Relaxed structures: amorphous Hf52Al24Ti18Sr6 oxide

A learned potential made each cell by melting and quenching, and DFT then relaxed it at 0 K.

A cell of the glass, with its volume free (Al8Hf18O62Sr2Ti6), relaxed in r2SCAN+rVV10:
96
Lattice="10.4903 0 0 0 10.4903 0 0 0 10.4903" pbc="T T T"
Hf 5.124 5.653 0.042
Al 2.306 4.552 0.191
Hf 0.535 1.604 0.325
O 6.214 7.286 0.38
O 1.541 8.031 0.613
O 3.183 6.153 0.687
O 8.756 4.352 0.796
Ti 9.659 5.941 0.79
Hf 3.876 1.93 0.94
O 2.254 0.847 0.959
O 7.554 9.262 1.07
O 0.913 5.439 1.329
O 10.108 10.346 1.394
O 2.685 3.496 1.685
O 4.616 10.4 1.745
Hf 5.698 8.692 1.875
O 0.291 2.677 2.04
Al 2.058 6.85 2.027
O 8.019 1.553 2.126
O 5.108 5.028 2.102
O 8.938 6.672 2.242
Ti 8.354 10.317 2.347
O 5.225 2.242 2.37
O 3.849 7.787 2.548
Hf 8.969 3.227 2.6
Sr 2.119 9.831 2.891
Ti 1.446 4.001 3.063
O 7.46 4.442 3.163
Al 5.303 0.666 3.349
Ti 4.537 6.177 3.318
O 6.286 7.2 3.272
O 6.569 9.852 3.318
O 2.604 5.615 3.447
Al 7.748 6.179 3.423
O 1.144 7.641 3.38
O 10.163 4.633 3.804
Hf 5.795 3.453 3.862
O 9.122 9.938 4.022
O 3.783 0.513 4.251
O 6.273 1.603 4.546
O 1.685 3.079 4.489
O 9.24 2.409 4.597
O 1.082 0.612 4.777
O 5.236 5.268 4.785
O 4.118 3.134 4.951
Ti 9.79 0.703 5.129
O 8.08 6.02 5.158
Hf 1.304 6.88 5.195
Hf 2.786 1.638 5.514
Sr 7.164 8.788 5.631
O 7.1 3.612 5.713
Hf 9.184 4.226 5.66
O 2.428 8.373 5.952
Al 3.813 4.426 6.104
O 2.979 5.979 6.16
Al 6.706 1.879 6.252
Al 6.599 5.346 6.324
O 10.375 7.929 6.258
O 7.977 0.657 6.425
O 0.233 5.403 6.505
O 5.87 6.925 6.508
O 4.965 9.311 6.688
O 10.29 0.176 6.88
O 2.646 3.354 7.044
O 5.113 1.595 7.089
Hf 4.136 7.494 7.1
O 2.589 0.482 7.21
O 5.169 4.484 7.255
Hf 1.282 9.369 7.315
O 9.835 3.064 7.42
O 8.088 5.164 7.474
Hf 9.495 6.828 7.851
Hf 1.098 4.158 8.024
O 7.834 7.899 7.96
Hf 9.007 0.977 8.214
O 7.266 2.384 8.181
Hf 4.344 10.425 8.167
Hf 5.3 3.038 8.629
O 2.977 8.765 8.596
O 0.57 7.987 8.662
O 4.288 6.707 8.988
O 1.961 5.609 9.107
Hf 8.414 3.893 9.185
O 9.95 5.233 9.181
O 0.541 0.153 9.286
O 5.785 9.431 9.302
O 8.604 9.895 9.345
O 4.602 1.389 9.639
Ti 7.261 8.545 9.622
O 6.505 4.368 9.737
Al 2.565 7.239 9.688
O 1.372 3.177 9.817
O 9.256 2.162 9.88
O 4.01 3.841 10.094
O 9.091 7.393 10.15
Hf 10.344 9.034 10.335

A cell of the glass, with its volume free (Al8Hf18O64Sr2Ti7), relaxed in r2SCAN+rVV10:
99
Lattice="10.6873 0 0 0 10.6873 0 0 0 10.6873" pbc="T T T"
O 5.709 5.19 0.278
O 3.32 9.599 0.271
Ti 2.418 2.867 0.486
O 2.938 5.831 0.488
O 7.624 0.031 0.628
Hf 5.866 1.441 0.557
O 5.778 8.115 0.674
O 7.217 2.815 0.99
O 8.072 5.418 1.031
O 0.17 9.931 1.086
Ti 9.385 0.401 1.183
O 9.87 2.09 1.203
Hf 10.11 7.981 1.242
O 4.203 2.509 1.254
O 0.282 6.175 1.335
Hf 6.463 6.555 1.702
O 1.922 3.754 1.963
O 5.537 0.218 2.136
O 8.021 8.026 2.22
Hf 2.715 5.68 2.518
Sr 10.123 4.152 2.571
Sr 3.504 9.652 2.721
O 4.715 6.077 2.766
Hf 6.917 9.755 2.924
O 8.852 10.669 2.895
O 2.331 7.61 2.977
Al 3.99 2.639 3.072
O 3.003 1.254 3.358
O 10.22 8.122 3.36
O 5.573 8.468 3.639
O 7.155 6.229 3.745
O 5.598 2.524 3.776
Al 8.612 7.367 3.821
O 3.431 4.074 3.931
O 0.838 10.279 3.942
Al 1.526 1.177 4.195
O 0.355 2.498 4.227
O 1.368 5.618 4.221
O 9.469 5.858 4.326
O 8.208 3.317 4.503
O 7.042 0.291 4.746
Hf 5.369 6.656 4.702
Hf 1.205 7.695 4.666
Hf 9.696 10.103 4.673
Ti 6.825 2.128 4.913
O 7.985 8.727 4.856
Al 2.503 4.739 5.25
Ti 8.277 4.997 5.319
O 3.568 6.106 5.609
O 2.665 8.86 5.723
O 6.43 5.197 5.846
O 10.404 8.612 5.794
O 1.78 1.182 5.943
O 9.767 0.756 6.192
Hf 0.1 2.663 6.195
O 5.27 7.886 6.283
Hf 6.583 9.412 6.47
O 1.931 3.742 6.602
O 4.993 10.571 6.634
O 6.28 2.602 6.663
O 9.353 4.061 6.731
O 1.168 6.962 6.698
O 8.721 6.49 6.808
Hf 2.901 10.544 6.918
Hf 3.249 7.332 7.247
Al 6.09 4.267 7.302
Ti 10.122 7.537 7.333
O 7.323 0.324 7.724
O 4.422 4.418 7.701
Al 3.133 3.205 7.846
Al 10.22 0.204 7.887
O 3.732 1.568 7.851
O 9.381 9.223 7.975
Ti 5.736 1.263 8.077
O 0.178 1.987 8.076
Al 8.874 5.095 8.175
O 1.188 10.31 8.179
O 6.565 8.705 8.43
O 3.275 9.089 8.383
O 7.105 4.965 8.547
O 2.439 6.003 8.633
O 10.176 6.156 8.796
O 4.676 7.024 8.809
O 6.007 2.549 9.373
O 8.965 3.816 9.539
Hf 7.961 9.692 9.465
O 3.175 3.488 9.597
O 5.567 0.074 9.688
O 9.583 0.465 9.661
Hf 4.191 5.31 9.652
Hf 4.849 8.815 9.76
Hf 10.357 2.471 9.925
Hf 1.063 5.996 10.095
Hf 1.582 9.925 10.153
O 0.89 8.038 10.286
O 0.87 3.96 10.355
O 8.801 8.279 10.485
O 1.539 1.349 10.615
Ti 7.338 4.224 10.553

A cell of the glass, with its volume free (Al8Hf18O62Sr2Ti6), relaxed in r2SCAN+rVV10:
96
Lattice="10.5339 0 0 0 10.5339 0 0 0 10.5339" pbc="T T T"
Al 10.489 5.842 0.109
O 3.492 1.735 0.157
Hf 5.325 2.525 0.292
O 3.673 6.577 0.322
O 0.527 2.491 0.609
O 9.584 7.219 0.72
O 4.113 9.847 0.774
O 1.464 5.412 0.93
O 1.77 8.441 0.959
Al 2.372 10.098 1.126
O 4.842 4.216 1.328
O 8.767 1.732 1.394
O 7.324 5.161 1.412
Al 2.244 6.858 1.632
O 6.006 1.201 1.688
Hf 5.328 6.144 1.661
Ti 5.292 9.921 2.25
O 1.554 0.596 2.277
O 6.206 8.296 2.309
Al 9.754 7.61 2.441
Hf 10.488 2.225 2.534
Al 7.466 1.466 2.717
O 0.84 7.11 2.912
O 3.407 6.487 2.951
O 9.18 9.175 3.124
O 9.887 3.989 3.233
Ti 7.624 4.953 3.243
O 8.484 6.725 3.288
O 3.989 9.651 3.396
O 7.154 3.049 3.522
O 5.999 5.683 3.566
O 6.71 10.516 3.652
O 9.008 1.359 3.752
Hf 2.5 0.414 4.078
O 4.088 1.613 4.143
Sr 4.085 3.978 4.059
Hf 7.467 8.358 4.18
Ti 1.993 6.581 4.29
O 1.618 4.862 4.421
O 0.898 1.604 4.528
O 1.214 9.343 4.543
Hf 9.995 10.379 4.727
Al 10.358 4.732 4.848
O 8.187 4.741 5.123
Hf 5.236 0.314 5.286
Hf 8.187 2.716 5.428
O 6.028 8.996 5.536
O 10.356 6.354 5.629
O 7.637 7.029 5.75
O 8.987 8.991 5.716
O 2.638 7.25 5.811
O 6.407 1.786 5.915
O 3.279 10.311 5.886
O 10.176 3.402 5.997
O 5.083 4.564 6.147
O 8.954 1.002 6.261
O 2.599 3.299 6.378
Hf 1.94 8.945 6.532
O 0.624 0.084 6.694
Hf 1.035 2.137 6.729
Hf 6.798 5.411 6.719
Ti 9.225 7.224 6.735
O 7.556 3.483 7.294
O 5.636 7.112 7.308
O 5.344 0.084 7.39
Al 6.043 8.855 7.352
O 0.072 8.351 7.595
Hf 3.854 4.101 7.665
Hf 9.311 10.163 7.748
Hf 6.565 1.78 8.031
O 7.705 9.003 7.958
O 8.374 6.14 8.081
O 2.649 1.394 8.186
O 3.413 5.968 8.385
O 2.635 8.948 8.413
O 0.209 2.215 8.606
O 4.947 2.776 8.672
O 5.864 5.142 8.686
O 8.304 1.087 8.859
Ti 4.935 6.888 9.015
O 5.174 8.76 9.035
Hf 3.969 10.532 9.191
O 2.444 3.874 9.351
O 0.98 6.579 9.385
Hf 0.933 8.644 9.578
O 5.837 0.735 9.741
Ti 1.89 2.104 9.738
O 9.823 9.72 9.683
Hf 7.515 5.23 9.872
Al 2.427 5.578 9.862
Hf 9.254 2.468 10.05
O 7.212 3.175 10.024
O 1.807 0.033 10.091
O 9.453 4.53 10.128
O 6.3 6.848 10.448
Sr 7.47 9.213 10.381

A cell of the glass, with its volume free (Al10Hf18O65Sr2Ti6), relaxed in r2SCAN+rVV10:
101
Lattice="10.8073 0 0 0 10.8073 0 0 0 10.8073" pbc="T T T"
Al 7.505 9.425 0.025
Hf 8.937 2 0.238
O 0.598 9.422 0.329
Hf 2.086 0.132 0.508
O 5.194 3.589 0.479
O 6.02 6.01 0.458
O 7.756 7.763 0.626
O 8.316 3.958 0.669
O 0.12 4.324 0.838
O 6.091 10.144 0.776
O 6.903 1.871 0.893
O 4.095 1.161 1.109
O 1.783 2.07 1.216
Ti 9.879 7.205 1.153
Hf 3.463 3.076 1.661
Hf 6.675 4.159 1.846
Hf 2.997 6.919 1.782
O 1.028 7.38 1.786
Ti 5.626 0.612 2.004
Al 6.523 7.257 1.97
O 9.63 8.804 2.113
O 9.631 2.144 2.215
Ti 9.79 4.188 2.232
O 9.183 5.978 2.185
O 4.802 7.808 2.206
O 2.882 5.006 2.251
Al 0.597 9.064 2.271
O 1.808 10.323 2.356
O 5.186 3.098 3.005
O 6.455 5.802 3.054
O 4.736 10.483 3.216
O 8.024 3.726 3.32
O 7.067 8.444 3.349
O 6.882 1.034 3.561
O 2.712 2.888 3.717
O 0.107 4.253 3.685
O 2.843 6.968 3.908
Sr 1.077 1.098 4.066
Hf 8.625 1.955 4.084
Hf 5.016 8.684 4.08
O 0.355 8.91 4.093
Hf 9 9.056 4.113
O 9.467 0.154 4.159
Hf 2.062 4.992 4.218
Al 4.275 3.028 4.555
Al 6.856 5.957 4.812
O 8.571 5.977 4.937
O 0.645 6.273 5.041
Al 6.239 0.806 5.178
O 3.873 4.618 5.247
O 3.294 9.226 5.206
O 5.566 7.138 5.313
Hf 1.615 7.987 5.433
O 4.724 1.65 5.574
O 9.774 2.77 5.619
O 5.735 10.02 5.64
Hf 10.006 4.958 5.686
O 8.841 8.564 5.955
O 7.57 1.521 6.058
O 1.297 4.091 6.082
O 2.117 0.644 6.336
O 6.37 4.974 6.266
Hf 3.922 10.583 6.472
Hf 4.523 6.016 6.688
O 2.803 6.926 6.835
O 0.659 8.644 7.066
Al 9.796 8.072 7.301
Hf 8.875 2.153 7.447
O 8.634 4.178 7.442
O 10.08 6.277 7.379
Ti 2.033 4.064 7.696
Al 1.237 0.843 7.803
O 10.271 0.742 7.851
Al 7.01 4.904 7.908
O 3.738 4.569 8.03
O 4.051 9.486 8.113
O 1.728 2.408 8.446
O 5.498 6.32 8.55
O 9.295 8.787 8.825
O 6.07 3.781 8.939
O 1.026 4.878 8.94
Hf 9.768 5.242 9.108
O 7.881 5.984 9.061
Sr 2.045 7.944 9.059
O 1.585 10.583 9.146
O 7.733 1.785 9.178
O 5.069 0.896 9.268
O 9.878 3.178 9.43
O 6.397 8.743 9.551
Hf 10.328 10.236 9.624
Ti 4.869 9.9 9.716
Ti 6.108 2.227 9.949
Al 6.716 6.993 9.879
Hf 4.472 5.018 9.966
O 10.308 6.738 10.293
Hf 1.017 3.106 10.37
O 0.052 1.249 10.629
O 2.919 3.801 10.556
O 3.342 6.537 10.645
O 3.476 9.501 10.758
O 8.701 10.68 10.782

A cell of the glass, with its volume free (Al8Hf19O64Sr2Ti6), relaxed in r2SCAN+rVV10:
99
Lattice="10.6663 0 0 0 10.6663 0 0 0 10.6663" pbc="T T T"
O 10.562 4.09 0.012
O 5.467 4.453 0.136
O 1.981 2.361 0.258
Hf 4.014 3.154 0.31
O 2.588 4.894 0.257
Hf 7.334 2.038 0.449
Sr 9.544 6.453 0.636
Ti 5.754 6.26 0.653
O 1.462 8.602 0.712
O 3.196 10.58 0.709
O 5.316 1.737 1.004
Hf 9.182 10.013 0.971
Hf 5.305 10.274 1.141
Ti 1.258 3.827 1.2
Hf 2.464 6.855 1.151
O 7.331 5.805 1.309
O 7.293 0.093 1.36
O 5.648 8.225 1.509
O 0.17 0.134 1.694
O 7.928 3.138 1.938
O 1.041 5.756 2.093
O 4.267 6.112 2.071
O 3.227 3.538 2.213
Hf 1.898 10.013 2.191
O 9.093 8.416 2.264
O 2.725 8.014 2.916
O 0.624 3.456 2.96
Hf 7.38 4.665 3.013
O 4.426 10.013 2.955
O 2.45 1.07 3.232
O 9.257 5.588 3.179
Al 3.969 4.794 3.288
Hf 5.1 7.896 3.411
O 6.88 6.777 3.636
O 5.515 3.98 3.675
Al 0.29 5.156 3.699
Hf 8.719 7.435 3.968
O 0.949 9.509 4.022
Al 4.034 0.741 4.083
Ti 1.971 2.634 4.153
Al 1.644 7.941 4.315
O 2.475 4.638 4.463
O 4.433 6.295 4.488
O 5.828 1.009 4.562
O 0.345 6.822 4.573
O 8.998 1.281 4.655
O 7.739 3.837 4.843
O 6.089 8.898 4.917
O 3.662 2.325 4.979
O 9.015 9.159 5.134
Hf 10.384 10.647 5.168
O 0.679 1.922 5.271
Hf 5.925 2.851 5.401
O 10.44 4.513 5.37
O 3.803 10.268 5.408
Hf 9.299 2.886 5.716
O 2.624 7.76 5.761
Ti 5.768 10.301 5.914
Hf 3.448 5.697 6.036
O 8.684 6.826 6.028
O 4.714 4.098 6.512
O 1.359 10.331 6.613
Hf 10.455 6.084 6.723
Ti 2.863 9.334 6.733
O 7.566 2.644 6.89
Hf 8.504 8.665 7.048
O 5.107 1.494 7.058
O 9.712 0.09 7.228
O 7.215 10.428 7.184
O 1.764 5.576 7.258
O 2.001 2.135 7.514
O 4.704 9.668 7.495
Ti 3.665 2.61 7.563
O 6.822 7.856 7.633
Al 0.648 0.986 7.741
O 4.32 6.401 7.742
O 10.395 7.958 7.673
O 10.088 2.422 7.935
Sr 6.858 5.076 8.121
O 9.51 5.116 8.16
Hf 8.217 1.284 8.295
O 2.664 8.521 8.419
Al 5.193 0.407 8.623
Hf 5.14 8.013 8.773
O 3.647 3.891 8.918
Hf 2.782 5.76 9.048
O 3.8 1.377 9.23
Al 9.737 3.705 9.179
O 1.086 0.102 9.258
O 6.483 1.353 9.298
Hf 0.8 8.633 9.355
O 8.094 3.255 9.556
O 6.463 6.848 9.784
O 1.16 6.681 9.887
O 5.338 9.729 9.861
O 9.578 8.762 10.135
Al 2.379 0.846 10.15
O 8.908 0.891 10.214
O 3.911 7.022 10.272

A cell of the glass, with its volume free (Al8Hf18O64Sr2Ti7), relaxed in r2SCAN+rVV10:
99
Lattice="10.48 0 0 0 10.48 0 0 0 10.48" pbc="T T T"
O 9.882 1.271 0.047
O 0.172 6.114 0.249
O 3.752 7.644 0.303
O 1.816 0.603 0.62
O 5.411 9.988 0.567
O 6.214 1.857 0.696
O 1.108 8.506 0.697
Ti 2.637 9.439 0.662
Al 1.319 4.756 0.76
O 7.727 8.094 0.857
O 5.803 6.395 1.116
O 9.072 4.566 1.351
O 4.118 4.05 1.634
Hf 7.742 2.923 1.676
Hf 7.792 6.193 1.73
Hf 3.959 6.092 1.77
Al 0.552 7.232 1.809
Al 5.787 0.656 1.953
Hf 0.454 1.281 1.98
O 1.492 3.383 1.96
O 1.869 6.016 2.128
O 4.214 1.423 2.35
O 2.915 9.324 2.514
O 9.849 10.29 2.612
O 6.904 4.402 2.689
O 9.471 6.883 2.654
O 9.402 2.387 2.8
O 7.151 1.313 2.876
Hf 3.203 2.977 3.151
O 5.392 9.965 3.224
O 1.964 1.208 3.397
O 4.272 7.181 3.402
O 0.811 8.148 3.401
Ti 3.585 0.168 3.733
O 6.949 6.698 3.692
Sr 0.013 4.512 3.824
Hf 8.653 0.626 4
O 7.855 9.107 3.96
O 4.36 4.481 4.103
Ti 9.547 8.241 4.217
Hf 5.901 8.375 4.242
Hf 2.533 7.898 4.286
Hf 6.349 5.005 4.638
O 4.086 1.682 4.905
O 2.125 3.507 4.927
O 3.892 9.238 5.042
O 6.561 3.064 5.097
O 1.987 6.106 5.111
O 9.992 9.791 5.121
O 9.728 1.879 5.333
O 8.556 4.627 5.346
O 9.765 6.959 5.545
Ti 3.382 4.914 5.775
O 7.297 0.874 5.896
O 4.902 6.046 5.9
O 2.141 0.484 6.097
Al 2.545 2.236 6.138
O 1.661 8.439 6.106
Ti 5.44 2.062 6.225
O 6.341 8.483 6.156
Hf 8.328 2.868 6.425
Hf 0.058 0.461 6.706
O 3.982 3.302 6.725
Al 8.845 5.829 6.713
Ti 1.103 6.843 6.891
O 7.099 5.988 7.005
Al 5.751 7.186 7.311
O 2.453 5.559 7.438
Hf 7.181 9.932 7.37
O 4.998 0.605 7.472
O 1.356 2.376 7.452
O 6.597 2.911 7.533
Hf 2.886 9.579 7.473
O 9.086 9.604 7.516
O 4.145 7.995 7.628
O 9.327 1.731 7.901
O 8.785 4.346 7.911
O 10.089 6.404 7.917
O 1.087 10.392 8.416
O 1.734 7.844 8.454
O 6.638 8.334 8.608
Hf 6.732 4.605 8.737
O 5.26 6.106 8.803
Hf 3.281 6.658 8.951
O 7.121 0.586 9.091
Hf 1.225 1.776 9.346
Al 8.518 1.614 9.446
O 3.54 10.048 9.405
O 5.329 3.481 9.543
Sr 9.794 8.394 9.494
Hf 5.084 1.069 9.57
O 3.205 2.201 9.762
Ti 9.466 4.803 9.841
O 0.542 3.691 9.947
O 8.065 3.24 10.021
O 7.883 5.839 9.974
O 2.862 5.109 10.3
Al 3.89 3.659 10.408
Hf 5.99 8.133 10.461
